Relaxed structures from a DFT study of Ga on Al's site near the interface of amorphous Al2O3 on amorphous InGaZnO4

They can include metastable forms and reference structures, such as a clean host or a free molecule. Learned potentials proposed many of the starting structures, and made any amorphous part.

A periodic cell (Al51Ga21In20O158Zn20), relaxed in r2SCAN:
270
Lattice="11 0 0 0 11 0 0 0 25.6374" pbc="T T T"
O 7.586 9.482 0.218
O 0.286 9.91 0.232
Ga 8.303 3.747 0.325
In 2.574 3.945 0.506
Zn 6.962 0.251 0.697
Zn 3.564 0.537 0.694
O 5.716 7.181 0.667
Ga 5.696 5.295 1.088
O 8.974 5.322 1.103
In 3.583 7.51 1.086
O 1.394 7.717 1.136
In 9.421 9.087 1.056
O 5.85 3.22 1.18
In 10.954 6.139 1.188
O 3.842 5.384 1.316
O 3.083 2.198 1.645
O 9.086 2.652 1.613
Zn 10.99 2.878 1.649
O 3.351 9.8 1.59
O 0.406 0.955 1.743
Zn 1.473 9.646 1.841
O 0.933 4.456 2.18
O 5.819 0.278 2.346
O 9.642 7.538 2.53
O 8.792 10.597 2.461
Ga 5.8 2.108 2.58
O 6.394 5.543 2.871
Zn 8.444 5.81 2.964
Ga 10.366 0.294 3.097
O 4.305 7.688 3.09
Ga 2.842 2.017 3.442
Zn 8.855 2.868 3.517
O 0.398 9.719 3.488
In 4.274 9.869 3.489
O 1.048 6.702 3.684
O 7.165 2.075 3.821
O 4.594 2.672 3.891
Zn 4.986 4.687 3.983
Ga 1.329 4.861 3.973
Ga 10.736 7.971 3.965
O 2.896 0.345 4.141
In 7.382 10.914 4.141
O 9.357 4.543 4.258
Zn 2.871 7.103 4.261
In 6.035 7.315 4.302
O 1.624 2.994 4.361
O 10.101 1.457 4.495
O 6.028 9.382 4.461
O 3.197 5.175 4.555
O 7.937 6.89 4.988
Zn 1.592 10.18 5.036
O 2.946 8.822 5.106
Ga 5.703 2.416 5.513
O 6.167 4.221 5.531
O 8.775 10.065 5.486
Zn 0.106 2.944 5.652
O 10.658 8.115 5.759
O 6.585 0.89 5.943
O 0.838 4.903 5.891
In 8.278 4.989 5.962
O 5.041 6.807 6.116
In 2.777 4.038 6.373
In 9.765 0.537 6.521
O 4.122 2.322 6.575
In 8.68 8.236 6.595
Zn 0.287 6.532 6.739
O 0.825 10.743 6.728
In 3.865 8.294 6.914
O 9.702 2.627 7.022
Zn 2.721 0.92 7.09
O 1.475 2.518 7.163
O 4.109 10.398 7.293
Zn 5.625 5.374 7.376
O 9.404 6.294 7.381
O 1.734 7.681 7.601
O 7.009 8.796 7.739
In 6.332 10.819 7.663
O 7.423 4.437 7.784
Ga 0.81 9.293 7.902
O 3.963 4.498 8.028
O 8.412 0.414 8.172
In 8.06 2.561 8.504
Ga 4.374 2.71 8.548
O 6.051 1.909 8.628
O 10.097 9.042 8.574
In 0.226 3.05 8.774
Zn 8.513 5.519 9.028
O 4.173 8.316 9.004
O 3.296 1.172 9.102
Ga 3.861 10.212 9.218
O 5.908 6.061 9.266
O 1.941 9.759 9.362
O 10.931 1.109 9.499
O 9.43 3.817 9.626
Zn 2.27 7.594 9.566
In 6.289 8.116 9.582
O 5.681 10.422 9.745
O 1.644 3.92 9.999
In 9.327 10.979 10.044
Zn 1.629 0.526 10.096
Ga 9.97 7.906 10.083
O 8.323 7.065 10.196
O 4.505 3.39 10.392
Ga 4.681 5.262 10.359
O 0.487 6.959 10.362
Zn 6.064 1.279 10.523
O 8.034 1.564 10.597
O 3.199 6.413 10.771
Ga 2.828 3.031 11.17
O 9.754 9.369 11.272
In 1.209 5.383 11.582
O 2.147 1.42 11.68
In 9.162 2.95 11.682
O 6.012 8.338 11.694
O 3.531 9.38 11.817
Zn 7.398 6.429 11.963
Ga 4.3 7.5 11.964
O 5.384 5.859 12.05
O 5.361 1.031 12.263
O 10.887 3.804 12.274
O 8.017 4.606 12.33
Zn 5.343 10.108 12.347
O 2.783 4.237 12.53
O 10.108 1.104 12.707
Ga 0.927 1.294 13.028
Ga 9.888 8.925 13.052
O 8.416 7.694 13.271
Ga 2.417 9.198 13.287
O 0.646 8.342 13.372
Zn 4.296 4.878 13.451
O 3.327 7.407 13.517
Ga 5.951 1.941 13.688
O 0.671 5.687 13.666
O 7.825 2.262 13.832
O 5.771 3.731 13.946
Al 7.58 4.091 13.944
O 1.556 10.791 13.891
Al 0.086 4.088 14.042
O 6.384 10.084 14.146
O 0.966 2.578 14.303
Ga 7.171 8.444 14.389
O 9.504 9.913 14.543
Al 0.765 7.089 14.623
In 9.298 1.014 14.725
O 9.425 4.211 14.855
O 7.299 5.565 14.968
O 3.137 9.277 15.122
Al 3.694 7.547 15.332
O 5.33 1.404 15.389
O 4.116 5.699 15.351
O 5.718 7.601 15.364
Ga 8.978 6.007 15.607
O 10.262 7.299 15.572
Al 1.933 10.459 15.63
Al 6.203 10.899 15.723
O 3.063 3.404 15.839
O 2.014 6.826 15.784
Al 5.78 5.752 15.937
Al 1.381 2.546 16.057
O 0.673 4.292 16.123
Al 2.465 5.072 16.093
O 8.056 8.421 16.15
Al 9.793 8.992 16.071
O 7.854 0.316 16.231
O 2.196 1.014 16.313
O 10.461 1.922 16.314
Al 4.598 2.752 16.393
O 0.447 9.687 16.357
Al 9.778 3.541 16.722
O 5.73 4.101 16.782
O 5.544 9.751 16.871
Al 6.519 8.184 17.03
O 8.05 2.824 17.249
O 8.913 5.12 17.234
O 3.959 7.679 17.33
O 6.599 6.365 17.479
Al 7.251 4.353 17.656
O 2.71 10.182 17.708
Al 7.913 1.164 17.779
O 4.287 1.928 17.918
O 2.538 5.219 17.869
Al 4.17 9.328 17.867
Al 2.626 1.062 18.142
O 1.501 2.569 18.078
Al 0.967 9.595 18.07
Al 2.724 6.89 18.345
O 10.299 3.485 18.526
O 10.145 9.088 18.519
Al 1.161 4.315 18.625
O 1.354 7.961 18.56
O 6.502 0.552 18.656
O 9.341 0.827 18.764
Al 10.9 1.801 18.778
O 6.833 8.508 18.762
O 0.851 0.199 18.867
O 0.109 5.738 18.869
Al 9.457 5.039 19.247
Al 7.226 6.774 19.199
Al 10.691 7.43 19.276
O 7.482 4.726 19.376
O 8.956 6.82 19.401
Al 5.119 1.52 19.468
O 4.573 9.345 19.64
Al 9.482 10.3 19.66
Al 6.399 9.98 19.806
O 3.334 0.893 19.89
O 3.453 6.754 19.958
O 1.877 4.248 20.344
O 5.952 6.389 20.384
O 0.459 1.904 20.518
O 5.982 2.803 20.462
O 8.003 10.219 20.539
Al 0.995 0.173 20.75
Al 6.154 4.62 20.811
Al 4.852 7.768 20.759
O 5.565 0.357 20.88
O 2.096 9.747 20.861
O 9.802 4.682 20.965
O 0.136 7.463 20.998
Al 3.778 10.484 20.956
Al 2.956 5.478 21.064
O 10.461 10.341 21.087
Al 1.324 3.017 21.503
O 6.215 8.787 21.467
O 4.376 4.569 21.643
Al 6.597 1.658 21.828
Al 0.074 5.779 21.835
Al 1.684 8.162 21.784
O 3.63 8.234 22.027
O 1.843 6.276 22.177
Al 7.598 9.623 22.154
O 8.268 2.336 22.255
O 7.195 4.852 22.316
Al 8.875 4.19 22.404
O 2.706 2.444 22.51
O 1.016 0.434 22.56
O 0.475 3.992 22.665
O 3.882 10.929 22.771
Al 4.149 3.372 22.932
Al 10.614 10.224 22.886
O 6.985 0.104 23.02
O 9.066 9.073 23.002
O 5.62 2.407 23.136
O 9.79 5.94 23.095
Al 2.483 0.845 23.326
O 0.769 8.835 23.28
O 5.031 6.42 23.621
Al 6.589 5.752 23.727
Al 4.156 7.892 23.653
Al 9.285 7.458 23.776
Al 5.356 10.818 23.764
Al 8.71 1.72 23.878
O 10.002 0.527 24.189
O 9.322 3.539 24.206
O 7.587 7.161 24.204
O 5.369 9.112 24.263
Al 0.105 3.939 24.351
O 4.062 3.474 24.697
O 2.836 8.039 24.774
O 2.16 0.536 24.985
Al 5.72 2.643 25.032
Al 1.051 8.382 25.021
O 6.703 4.599 25.108
O 5.205 0.81 25.239
O 7.511 1.95 25.188
O 0.997 5.156 25.23
O 10.271 7.659 25.24
Al 6.57 8.218 25.217
O 0.588 2.574 25.351
Al 0.449 0.741 25.51

A periodic cell (Al51Ga21In20O158Zn20, charge -1, net moment 1 μB), relaxed in r2SCAN:
270
Lattice="11 0 0 0 11 0 0 0 25.6374" pbc="T T T"
O 7.584 9.486 0.204
O 0.29 9.918 0.224
Ga 8.297 3.763 0.318
In 2.567 3.947 0.497
O 5.706 7.183 0.646
Zn 6.97 0.259 0.696
Zn 3.563 0.54 0.691
Ga 5.69 5.296 1.082
O 8.964 5.34 1.09
In 3.576 7.514 1.081
O 1.39 7.721 1.124
In 9.419 9.089 1.052
O 5.845 3.224 1.168
In 10.95 6.144 1.183
O 3.836 5.389 1.296
O 3.081 2.203 1.639
O 9.082 2.669 1.601
Zn 10.986 2.888 1.649
O 3.346 9.802 1.58
O 0.402 0.965 1.733
Zn 1.468 9.641 1.844
O 0.939 4.466 2.17
O 5.813 0.287 2.331
O 8.788 10.611 2.437
O 9.644 7.545 2.531
Ga 5.796 2.116 2.575
O 6.389 5.541 2.859
Zn 8.443 5.817 2.965
Ga 10.364 0.296 3.089
O 4.29 7.688 3.087
Ga 2.836 2.023 3.439
Zn 8.856 2.874 3.513
O 0.396 9.723 3.492
In 4.269 9.87 3.486
O 1.048 6.712 3.687
O 7.164 2.081 3.813
O 4.589 2.677 3.889
Zn 4.988 4.69 3.99
Ga 1.329 4.868 3.973
Ga 10.73 7.975 3.978
O 2.892 0.348 4.132
In 7.376 10.917 4.129
O 9.366 4.552 4.248
Zn 2.868 7.113 4.282
In 6.029 7.312 4.301
O 1.613 3 4.352
O 6.031 9.377 4.439
O 10.099 1.467 4.478
O 3.198 5.182 4.563
O 7.933 6.879 4.992
Zn 1.597 10.185 5.043
O 2.957 8.83 5.131
Ga 5.697 2.415 5.513
O 6.171 4.218 5.533
O 8.771 10.056 5.464
Zn 0.114 2.957 5.663
O 10.656 8.119 5.778
O 6.552 0.872 5.927
O 0.843 4.913 5.895
In 8.289 4.971 5.969
O 5.047 6.816 6.128
In 2.782 4.063 6.4
In 9.763 0.546 6.485
O 4.12 2.334 6.59
In 8.656 8.233 6.588
O 0.827 10.75 6.738
Zn 0.279 6.531 6.758
In 3.865 8.285 6.95
O 9.697 2.645 7.015
Zn 2.715 0.928 7.106
O 1.479 2.533 7.177
O 4.127 10.393 7.326
Zn 5.647 5.389 7.375
O 9.395 6.299 7.397
O 1.734 7.675 7.625
In 6.329 10.819 7.672
O 7.413 4.433 7.801
O 7.02 8.81 7.793
Ga 0.8 9.29 7.903
O 8.412 0.416 8.134
O 3.992 4.513 8.053
In 8.069 2.554 8.51
O 6.052 1.872 8.639
Ga 4.388 2.708 8.558
O 10.101 9.044 8.634
In 0.229 3.059 8.794
Zn 8.519 5.519 9.031
O 3.299 1.174 9.12
O 4.181 8.317 9.063
Ga 3.851 10.213 9.236
O 5.927 6.106 9.272
O 1.932 9.764 9.362
O 10.906 1.137 9.566
O 9.425 3.815 9.648
Zn 2.244 7.597 9.593
In 6.304 8.143 9.655
O 5.665 10.388 9.847
O 1.685 3.893 10.013
In 9.324 10.911 9.985
Zn 1.612 0.53 10.104
Ga 9.978 7.894 10.144
Ga 4.684 5.273 10.321
O 8.31 7.056 10.25
O 4.535 3.405 10.392
O 0.484 6.92 10.392
Zn 6.091 1.284 10.552
O 8.043 1.511 10.583
O 3.196 6.392 10.77
Ga 2.872 3 11.191
O 9.744 9.358 11.316
In 1.205 5.322 11.601
O 2.173 1.391 11.698
In 9.204 2.846 11.69
O 3.406 9.342 11.806
O 5.432 5.903 12.016
Zn 7.521 6.254 11.97
Ga 4.231 7.486 11.974
O 5.915 8.453 11.985
O 5.205 1.193 12.236
O 10.954 3.683 12.263
Zn 5.056 10.294 12.319
O 8.106 4.501 12.395
O 2.826 4.22 12.547
O 10.117 1.076 12.759
Ga 0.936 1.274 13.035
Ga 9.81 8.927 13.108
O 8.329 7.712 13.265
Ga 2.318 9.14 13.305
Zn 4.361 4.865 13.421
O 0.58 8.291 13.392
O 3.266 7.361 13.512
Ga 5.916 1.984 13.69
O 0.587 5.616 13.658
O 7.769 2.147 13.79
Ga 6.71 8.424 13.781
O 1.552 10.765 13.905
O 5.849 3.785 14.009
Al 0.053 3.995 14.046
Al 7.727 4.009 14.043
O 6.283 10.183 14.067
O 0.983 2.517 14.347
Al 0.705 7.01 14.624
O 9.517 9.945 14.59
In 9.319 1.064 14.775
O 9.432 3.81 14.844
O 7.408 5.529 15.007
O 3.13 9.243 15.108
O 5.747 7.605 15.238
O 4.13 5.694 15.34
Al 3.666 7.516 15.322
O 5.32 1.422 15.395
O 10.291 7.316 15.614
Al 1.964 10.455 15.64
Al 6.209 10.912 15.672
O 3.078 3.402 15.84
O 1.999 6.784 15.753
Al 5.813 5.693 15.857
Ga 8.689 6.48 15.953
Al 1.413 2.524 16.089
O 0.672 4.267 16.12
Al 2.464 5.053 16.085
Al 9.849 9.022 16.079
O 7.85 0.289 16.233
O 2.264 1.006 16.32
Al 4.6 2.747 16.412
O 8.196 8.294 16.35
O 0.486 9.711 16.384
O 10.539 1.868 16.479
Al 9.824 3.563 16.666
O 5.739 4.091 16.788
O 5.546 9.746 16.803
Al 6.529 8.213 16.939
O 8.071 2.792 17.244
O 8.921 5.117 17.205
O 3.968 7.669 17.297
O 6.615 6.39 17.389
Al 7.277 4.306 17.629
O 2.748 10.173 17.721
Al 7.905 1.139 17.779
O 4.301 1.936 17.94
O 2.537 5.215 17.86
Al 4.205 9.313 17.853
O 1.545 2.582 18.074
Al 1.004 9.595 18.09
Al 2.643 1.058 18.157
Al 2.74 6.882 18.332
O 10.316 3.509 18.505
Al 10.889 1.792 18.649
Al 1.153 4.313 18.62
O 1.378 7.953 18.558
O 10.192 9.102 18.555
O 6.49 0.529 18.652
O 6.761 8.504 18.721
O 0.876 0.213 18.843
O 9.328 0.813 18.768
O 0.115 5.753 18.87
Al 7.205 6.784 19.145
Al 9.459 5.047 19.212
O 7.469 4.734 19.337
O 8.943 6.832 19.336
Al 10.696 7.44 19.265
Al 5.124 1.512 19.479
O 4.562 9.345 19.639
Al 9.484 10.3 19.664
Al 6.39 9.967 19.797
O 3.34 0.894 19.904
O 3.462 6.749 19.948
O 1.867 4.257 20.339
O 5.953 6.389 20.352
O 0.445 1.921 20.459
O 5.996 2.8 20.457
O 7.999 10.179 20.522
Al 0.98 0.206 20.727
Al 4.851 7.765 20.747
Al 6.158 4.623 20.787
O 2.069 9.759 20.847
O 5.573 0.35 20.884
O 9.779 4.708 20.942
O 0.115 7.476 20.994
Al 3.762 10.47 20.955
Al 2.951 5.478 21.053
O 10.451 10.372 21.091
Al 1.3 3.012 21.476
O 6.21 8.775 21.465
O 4.378 4.57 21.624
Al 6.602 1.656 21.826
Al 0.063 5.786 21.813
Al 1.668 8.177 21.772
O 3.621 8.256 22.009
Al 7.593 9.616 22.148
O 1.835 6.287 22.157
O 8.269 2.34 22.251
O 7.192 4.857 22.299
Al 8.876 4.199 22.39
O 1.012 0.469 22.541
O 2.696 2.463 22.494
O 0.448 3.989 22.642
O 3.873 10.937 22.765
Al 4.146 3.376 22.916
Al 10.614 10.245 22.881
O 6.984 0.102 23.011
O 9.065 9.08 22.995
O 5.614 2.407 23.125
O 9.786 5.948 23.083
Al 2.479 0.865 23.314
O 0.77 8.857 23.271
O 5.026 6.432 23.581
Al 4.149 7.904 23.635
Al 6.581 5.758 23.709
Al 9.28 7.465 23.768
Al 5.351 10.826 23.754
Al 8.714 1.734 23.876
O 10.004 0.538 24.184
O 9.316 3.551 24.198
O 7.579 7.167 24.189
O 5.363 9.118 24.25
Al 0.101 3.946 24.337
O 4.057 3.479 24.681
O 2.831 8.041 24.759
O 2.159 0.55 24.973
Al 5.715 2.646 25.022
Al 1.048 8.392 25.012
O 6.694 4.605 25.09
O 5.2 0.816 25.228
O 7.507 1.956 25.177
O 0.992 5.164 25.214
O 10.27 7.666 25.226
Al 6.565 8.224 25.206
O 0.584 2.583 25.341
Al 0.452 0.75 25.508

A periodic cell (Al51Ga21In20O158Zn20), relaxed in r2SCAN:
270
Lattice="11 0 0 0 11 0 0 0 25.6374" pbc="T T T"
O 7.591 9.485 0.235
O 0.286 9.919 0.249
Ga 8.295 3.741 0.324
In 2.576 3.948 0.505
Zn 6.922 0.247 0.664
Zn 3.563 0.534 0.678
O 5.717 7.187 0.658
Ga 5.703 5.302 1.087
O 8.981 5.318 1.087
In 3.588 7.514 1.084
O 1.399 7.716 1.126
In 9.424 9.089 1.083
O 5.871 3.222 1.183
In 10.96 6.138 1.161
O 3.848 5.388 1.317
O 3.095 2.197 1.634
O 9.072 2.651 1.625
O 3.364 9.796 1.581
Zn 10.976 2.884 1.653
O 0.407 0.964 1.76
Zn 1.488 9.638 1.842
O 0.935 4.46 2.174
O 5.813 0.278 2.318
O 9.674 7.517 2.538
O 8.836 10.557 2.544
Ga 5.827 2.096 2.577
O 6.415 5.55 2.871
Zn 8.467 5.785 2.952
Ga 10.41 0.289 3.142
O 4.342 7.698 3.091
Ga 2.875 2.009 3.431
Zn 8.872 2.833 3.54
O 0.441 9.705 3.504
In 4.33 9.877 3.466
O 1.109 6.702 3.693
O 7.174 2.041 3.844
O 4.624 2.666 3.891
Zn 5.021 4.68 3.989
Ga 1.361 4.856 3.963
Ga 10.779 7.949 3.968
O 2.941 0.338 4.136
In 7.463 10.91 4.228
O 1.654 2.984 4.348
O 9.351 4.528 4.254
Zn 2.925 7.107 4.287
In 6.08 7.327 4.303
O 10.11 1.437 4.544
O 6.082 9.395 4.453
O 3.229 5.168 4.558
O 7.965 6.9 5.03
Zn 1.649 10.16 5.029
O 3.019 8.823 5.139
Ga 5.743 2.391 5.513
O 6.196 4.202 5.537
Zn 0.126 2.894 5.643
O 8.815 10.079 5.626
O 10.704 8.088 5.762
O 0.85 4.869 5.875
O 6.657 0.902 6.017
In 8.292 4.982 5.966
O 5.085 6.797 6.115
In 2.796 4.014 6.354
O 4.145 2.299 6.565
In 9.826 0.506 6.702
Zn 0.322 6.497 6.731
In 8.737 8.221 6.663
O 0.899 10.717 6.734
In 3.936 8.277 6.948
Zn 2.757 0.886 7.082
O 9.727 2.613 7.063
O 1.502 2.5 7.161
O 4.199 10.372 7.337
Zn 5.653 5.363 7.367
O 9.44 6.244 7.384
O 1.809 7.62 7.592
In 6.41 10.811 7.742
O 7.431 4.427 7.802
O 7.031 8.782 7.803
Ga 0.852 9.222 7.854
O 3.987 4.488 8.016
O 8.453 0.398 8.354
In 8.067 2.555 8.527
Ga 4.38 2.695 8.527
O 10.144 8.903 8.476
O 6.048 1.881 8.639
In 0.249 3.06 8.765
Zn 8.537 5.525 9.02
O 3.319 1.15 9.092
O 4.213 8.294 9.07
Ga 3.879 10.187 9.236
O 5.925 6.082 9.266
O 1.956 9.726 9.328
O 10.938 1.079 9.399
O 9.461 3.841 9.641
Zn 2.25 7.567 9.57
In 6.318 8.122 9.654
O 5.676 10.393 9.886
Zn 1.632 0.515 10.022
O 1.666 3.912 10.006
Ga 9.979 7.926 10.064
O 8.311 7.073 10.218
Ga 4.68 5.263 10.318
In 9.369 0.177 10.374
O 4.513 3.394 10.378
O 0.47 6.931 10.375
Zn 6.011 1.362 10.552
O 7.946 1.707 10.642
O 3.185 6.373 10.762
Ga 2.848 3.013 11.182
O 9.726 9.353 11.268
O 2.148 1.391 11.63
In 1.186 5.338 11.6
In 9.173 3.019 11.684
O 3.42 9.338 11.774
O 5.413 5.894 12.008
Zn 7.493 6.339 11.968
Ga 4.225 7.479 11.96
O 5.928 8.428 11.978
O 5.18 1.195 12.248
O 10.983 3.65 12.29
Zn 5.075 10.289 12.276
O 8.108 4.617 12.433
O 10.08 1.005 12.457
O 2.796 4.206 12.562
Ga 0.879 1.255 12.926
Ga 9.812 8.931 13.073
O 8.321 7.754 13.257
Ga 2.312 9.144 13.265
Zn 4.351 4.85 13.418
O 0.568 8.297 13.355
O 3.248 7.37 13.489
O 0.517 5.634 13.62
Ga 5.939 1.977 13.68
O 7.805 2.172 13.741
Ga 6.701 8.445 13.797
O 1.518 10.768 13.834
O 5.857 3.779 13.985
Al 0.044 4.003 14.091
Al 7.708 4.05 14.053
O 6.281 10.205 14.055
O 0.779 2.378 14.344
O 9.531 10.006 14.532
Al 0.676 7.02 14.596
In 9.333 1.109 14.751
O 9.394 3.817 14.853
O 7.382 5.564 15.01
O 3.093 9.256 15.076
O 5.722 7.625 15.232
O 4.114 5.701 15.315
Al 3.635 7.529 15.304
O 5.335 1.442 15.386
O 10.264 7.355 15.582
Al 1.923 10.473 15.58
O 1.974 6.781 15.713
Al 6.207 10.925 15.671
O 3.052 3.39 15.775
Al 5.789 5.729 15.861
O 0.669 4.261 15.985
Al 2.447 5.05 16.047
Ga 8.672 6.509 15.955
Al 9.823 9.066 16.036
Al 1.378 2.511 16.062
O 7.856 0.312 16.215
O 2.24 1.005 16.29
O 8.171 8.336 16.311
Al 4.583 2.762 16.388
O 0.46 9.741 16.357
O 10.498 1.88 16.506
Al 9.762 3.562 16.676
O 5.713 4.119 16.776
O 5.528 9.76 16.794
Al 6.518 8.238 16.939
O 8.04 2.818 17.245
O 8.905 5.14 17.197
O 3.94 7.678 17.274
O 6.606 6.414 17.387
Al 7.247 4.338 17.63
O 2.733 10.188 17.715
Al 7.894 1.155 17.772
O 2.5 5.216 17.823
Al 4.183 9.322 17.843
O 4.282 1.954 17.917
O 1.527 2.601 18.036
Al 2.628 1.065 18.136
Al 0.988 9.613 18.065
Al 2.717 6.883 18.315
O 10.309 3.533 18.49
O 1.363 7.966 18.53
O 10.184 9.122 18.549
O 6.474 0.545 18.636
Al 10.873 1.804 18.634
Al 1.152 4.316 18.648
O 6.757 8.523 18.715
O 0.863 0.23 18.826
O 9.309 0.834 18.771
O 0.116 5.764 18.879
Al 9.452 5.068 19.212
Al 7.199 6.805 19.15
O 7.459 4.761 19.335
O 8.94 6.853 19.324
Al 10.693 7.461 19.259
Al 5.111 1.535 19.462
O 4.55 9.356 19.63
Al 9.474 10.316 19.66
Al 6.377 9.986 19.792
O 3.329 0.916 19.886
O 3.447 6.75 19.929
O 1.878 4.255 20.342
O 0.444 1.939 20.441
O 5.987 2.819 20.447
O 5.943 6.408 20.352
O 7.987 10.192 20.515
Al 0.972 0.22 20.715
Al 4.836 7.78 20.738
Al 6.151 4.641 20.792
O 2.067 9.776 20.847
O 5.56 0.371 20.871
O 9.771 4.726 20.939
Al 3.754 10.498 20.938
O 0.112 7.495 20.99
Al 2.947 5.491 21.056
O 10.444 10.387 21.086
Al 1.297 3.011 21.481
O 6.193 8.795 21.46
O 4.375 4.589 21.633
Al 6.596 1.674 21.816
Al 0.053 5.803 21.811
Al 1.663 8.189 21.772
O 3.609 8.24 22.009
Al 7.588 9.625 22.14
O 8.267 2.35 22.248
O 1.82 6.291 22.154
O 7.192 4.868 22.302
Al 8.877 4.205 22.392
O 1.002 0.492 22.53
O 2.694 2.474 22.505
O 0.429 3.984 22.64
O 3.865 10.941 22.755
Al 4.144 3.39 22.922
Al 10.609 10.258 22.875
O 6.98 0.113 23.003
O 9.059 9.089 22.992
O 5.614 2.422 23.123
O 9.786 5.958 23.087
Al 2.47 0.868 23.312
O 0.768 8.873 23.277
O 5.03 6.439 23.607
Al 4.151 7.909 23.637
Al 6.585 5.764 23.718
Al 5.346 10.831 23.736
Al 9.281 7.477 23.771
Al 8.711 1.734 23.871
O 10.002 0.538 24.19
O 9.314 3.549 24.207
O 7.584 7.172 24.2
Al 0.102 3.935 24.338
O 5.37 9.127 24.253
O 4.063 3.487 24.691
O 2.835 8.053 24.766
O 2.15 0.541 24.971
Al 5.719 2.658 25.021
Al 1.051 8.402 25.015
O 6.695 4.606 25.099
O 5.195 0.821 25.214
O 7.506 1.954 25.177
O 1.005 5.151 25.21
O 10.271 7.674 25.235
Al 6.57 8.23 25.211
O 0.577 2.578 25.357
Al 0.446 0.747 25.52
